Relaxed surfaces of Rb2Te3Sc2S (R3m)

Miller indices refer to the conventional cell with roughly a = 4.1 Å, c = 49.7 Å. A slab's termination, or an adsorbate's site, needn't be the most stable one. Unless it was free, the lattice is the bulk crystal's, which may come from another functional.

A (01-18) slab (8 Rb, 4 S, 8 Sc and 12 Te atoms), relaxed in r2SCAN+rVV10 with the first 16 atoms held:
32
Lattice="4.1702 0 0 0 19.0494 0 0 0 25.8438" pbc="T T F"
S 2.085 5.589 11.066
Te 2.085 15.144 11.083
Rb 0 8.189 11.194
Sc 0 13.104 11.283
Rb 0 18.013 11.37
Sc 0 3.911 11.478
Te 2.085 11.066 11.485
Te 2.085 1.844 11.662
S 0 3.763 14.182
Te 0 13.318 14.199
Rb 2.085 6.363 14.31
Sc 2.085 11.278 14.399
Rb 2.085 16.188 14.486
Sc 2.085 2.086 14.594
Te 0 9.241 14.601
Te 0 0.018 14.778
Te 0 16.953 7.743
Rb 2.085 0.853 7.847
Rb 2.085 9.997 7.847
S 0 7.268 8.149
Te 0 12.986 8.267
Sc 2.085 15.064 8.293
Te 0 3.676 8.475
Sc 2.085 5.769 8.595
S 2.085 1.968 17.22
Sc 0 9.323 17.389
Te 2.085 11.399 17.415
Sc 0 0.273 17.49
Rb 0 4.51 17.735
Te 2.085 7.436 17.94
Rb 0 14.343 17.994
Te 2.085 17.412 18.129

A (11-20) slab (10 Rb, 5 S, 10 Sc and 15 Te atoms), relaxed in r2SCAN+rVV10:
40
Lattice="7.2229 0 0 2.4076 16.4358 0 0 0 24.2403" pbc="T T F"
Rb 4.775 8.7 7.302
Rb 2.57 16.409 7.491
Te 7.468 5.904 7.607
Te 2.118 11.681 7.613
Te 4.696 2.835 7.684
Sc 2.458 4.362 8.274
S 4.993 14.246 8.323
Sc 7.084 12.992 8.575
Rb 8.445 8.704 9.719
Sc 6.081 4.437 9.794
Rb 3.736 0.255 10.046
Te 3.726 6.143 9.98
Sc 3.556 12.953 10.005
Te 1.164 2.672 10.059
Te 5.81 11.059 10.066
S 8.388 14.248 10.253
Rb 0.066 0.078 12.12
Te 4.913 2.907 12.12
Sc 2.454 4.443 12.12
Te 7.285 6.045 12.12
Rb 4.768 8.57 12.12
Te 2.288 11.194 12.12
Sc 7.124 12.898 12.12
S 4.763 14.116 12.12
S 8.388 14.248 13.988
Rb 3.736 0.255 14.194
Te 1.164 2.672 14.181
Te 5.81 11.059 14.174
Sc 3.556 12.953 14.235
Te 3.726 6.143 14.26
Sc 6.081 4.437 14.446
Rb 8.445 8.704 14.522
Sc 7.084 12.992 15.665
S 4.993 14.246 15.917
Sc 2.458 4.362 15.966
Te 4.696 2.835 16.557
Te 7.468 5.904 16.633
Te 2.118 11.681 16.627
Rb 2.57 16.409 16.749
Rb 4.775 8.7 16.938

A (01-15) slab (16 Rb, 8 S, 16 Sc and 24 Te atoms), relaxed in r2SCAN+rVV10 with the first 22 atoms held:
64
Lattice="8.3403 0 0 2.0851 17.5032 0 0 0 29.4648" pbc="T T F"
Te 4.17 15.521 12.691
Te 8.34 15.521 12.691
Rb 2.085 12.638 12.917
Rb 6.255 12.638 12.917
S 4.17 10.057 13.254
S 8.34 10.057 13.254
Sc 2.085 8.48 13.958
Sc 6.255 8.48 13.958
Te 4.17 6.478 14.507
Te 8.34 6.478 14.507
Rb 2.085 3.592 14.732
Rb 6.255 3.592 14.732
Te 4.17 0.717 14.962
Te 8.34 0.717 14.962
Sc 4.17 16.248 15.521
Sc 8.34 16.248 15.521
Te 2.085 14.279 16.082
Te 6.255 14.279 16.082
Rb 4.17 11.396 16.309
Rb 8.34 11.396 16.309
S 2.085 8.815 16.645
S 6.255 8.815 16.645
Rb 6.255 5.827 7.418
Te 4.161 3.051 7.886
Te 8.35 3.051 7.885
Sc 2.085 1.379 8.875
Sc 6.255 1.387 8.871
Te 2.085 16.812 9.199
Te 6.255 16.813 9.199
Rb 4.172 13.845 9.313
Rb 8.339 13.846 9.314
S 2.085 11.218 10.07
S 6.255 11.208 10.078
Sc 4.16 9.822 10.786
Sc 8.35 9.822 10.786
Te 6.255 7.721 10.915
Te 2.085 7.756 11.014
Rb 4.118 4.871 11.05
Rb 8.392 4.871 11.05
Te 2.085 1.978 11.632
Te 6.255 1.999 11.628
Sc 6.26 17.473 12.075
Sc 10.42 17.473 12.075
Sc 4.166 7.283 17.303
Sc 8.345 7.283 17.303
Te 2.085 5.169 17.719
Te 6.255 5.186 17.714
Rb 4.222 2.286 18.482
Rb 8.289 2.286 18.482
Te 8.34 16.84 18.499
Te 4.17 16.879 18.604
Sc 2.081 14.818 18.822
Sc 6.259 14.818 18.822
Te 4.17 13.071 19.713
Te 8.341 13.076 19.73
S 4.172 7.657 19.824
S 8.338 7.657 19.824
Rb 2.085 10.19 20.005
Rb 6.256 10.192 20.006
Sc 6.255 6.018 20.347
Sc 2.085 6.009 20.354
Te 4.181 4.417 21.51
Te 8.33 4.417 21.51
Rb 2.085 1.734 22.292

A (0 1 -1 11) slab (16 Rb, 8 S, 16 Sc and 24 Te atoms), relaxed in r2SCAN+rVV10 with the first 22 atoms held:
64
Lattice="8.3403 0 0 2.0851 21.1065 0 0 0 27.149" pbc="T T F"
Sc 2.085 2.667 11.576
Sc 6.255 2.667 11.576
Te 4.17 4.714 11.679
Te 8.34 4.714 11.679
Rb 2.085 7.51 12.386
Rb 6.255 7.51 12.386
Te 4.17 10.315 13.101
Te 8.34 10.315 13.101
S 4.17 14.108 13.064
S 8.34 14.108 13.064
Sc 2.085 12.387 13.224
Sc 6.255 12.387 13.224
Rb 2.085 16.66 13.575
Rb 6.255 16.66 13.575
Te 4.17 19.463 14.287
Te 8.34 19.463 14.287
Sc 4.17 0.401 14.388
Sc 8.34 0.401 14.388
Te 2.085 2.448 14.492
Te 6.255 2.448 14.492
Rb 4.17 5.244 15.199
Rb 8.34 5.244 15.199
Rb 8.34 0.658 7.732
Te 2.133 3.114 8.602
Te 6.207 3.113 8.603
Te 2.073 7.083 8.66
Te 6.267 7.082 8.653
Sc 8.34 5.109 8.922
Sc 4.17 5.157 8.927
Rb 4.17 9.916 9.228
Rb 8.34 9.926 9.227
Te 2.086 12.623 10.19
Te 6.254 12.615 10.214
S 2.085 16.222 10.424
S 6.255 16.202 10.423
Sc 4.166 14.641 10.653
Sc 8.344 14.641 10.652
Rb 4.211 18.837 10.657
Rb 8.299 18.837 10.656
Te 8.34 0.589 11.411
Te 4.17 0.618 11.452
Te 2.085 8.134 15.689
Te 6.255 8.138 15.656
S 2.085 11.937 15.805
S 6.255 11.956 15.882
Sc 4.152 10.238 15.997
Sc 8.358 10.238 15.997
Rb 4.119 14.437 16.472
Rb 8.392 14.437 16.473
Sc 4.176 19.134 17.061
Sc 8.336 19.133 17.06
Te 4.171 0.061 17.405
Te 8.34 0.067 17.382
Te 2.086 17.199 17.399
Te 6.255 17.159 17.389
Rb 2.085 2.927 18.339
Rb 6.257 2.941 18.339
Sc 6.255 7.899 18.386
Sc 2.085 7.971 18.433
S 4.195 9.621 18.484
S 8.316 9.621 18.484
Te 4.154 5.946 18.826
Te 8.356 5.947 18.827
Rb 6.255 11.876 19.317
